Relaxed surfaces of TaFe2Si2Li (P-3m1)

Miller indices refer to the conventional cell with roughly a = 4.0 Å, c = 5.0 Å. A slab's termination, or an adsorbate's site, needn't be the most stable one. Unless it was free, the lattice is the bulk crystal's, which may come from another functional.

A (0001) slab (8 Fe, 4 Li, 8 Si and 4 Ta atoms), relaxed in r2SCAN:
24
Lattice="4.0862 0 0 0 7.1466 0 0 0 25.8898" pbc="T T F"
Li 2.043 3.602 7.424
Si 0 2.422 8.822
Si 2.043 5.99 8.833
Fe 2.043 1.24 9.221
Fe 0 4.772 9.233
Ta 0 0.026 10.168
Ta 2.043 3.598 10.244
Fe 0 2.397 11.407
Fe 2.043 5.969 11.406
Si 2.043 1.191 11.677
Si 0 4.77 11.72
Li 0 7.09 12.922
Li 2.043 3.472 12.968
Si 0 2.225 14.214
Si 2.043 5.792 14.171
Fe 2.043 1.018 14.482
Fe 0 4.594 14.483
Ta 0 6.964 15.646
Ta 2.043 3.39 15.722
Fe 0 2.176 16.669
Fe 2.043 5.79 16.657
Si 2.043 0.994 17.068
Si 0 4.573 17.056
Li 0 6.96 18.466

A (0001) slab (8 Fe, 4 Li, 8 Si and 4 Ta atoms), relaxed in r2SCAN with the first 12 atoms held:
24
Lattice="4.0862 0 0 0 7.1466 0 0 0 24.6098" pbc="T T F"
Ta 0 0 10.197
Ta 2.043 3.573 10.197
Fe 0 2.361 11.364
Fe 2.043 5.935 11.364
Si 2.043 1.165 11.665
Si 0 4.738 11.665
Li 2.043 3.494 12.945
Li 0 7.068 12.945
Si 0 2.25 14.225
Si 2.043 5.824 14.225
Fe 2.043 1.054 14.526
Fe 0 4.628 14.526
Li 2.043 3.568 7.386
Li 0 7.141 7.386
Si 0 2.39 8.758
Si 2.043 5.963 8.758
Fe 2.043 1.182 9.142
Fe 0 4.755 9.142
Ta 2.043 3.401 15.733
Ta 0 6.974 15.733
Fe 0 2.189 16.811
Fe 2.043 5.762 16.811
Si 2.043 0.998 17.045
Si 0 4.571 17.045
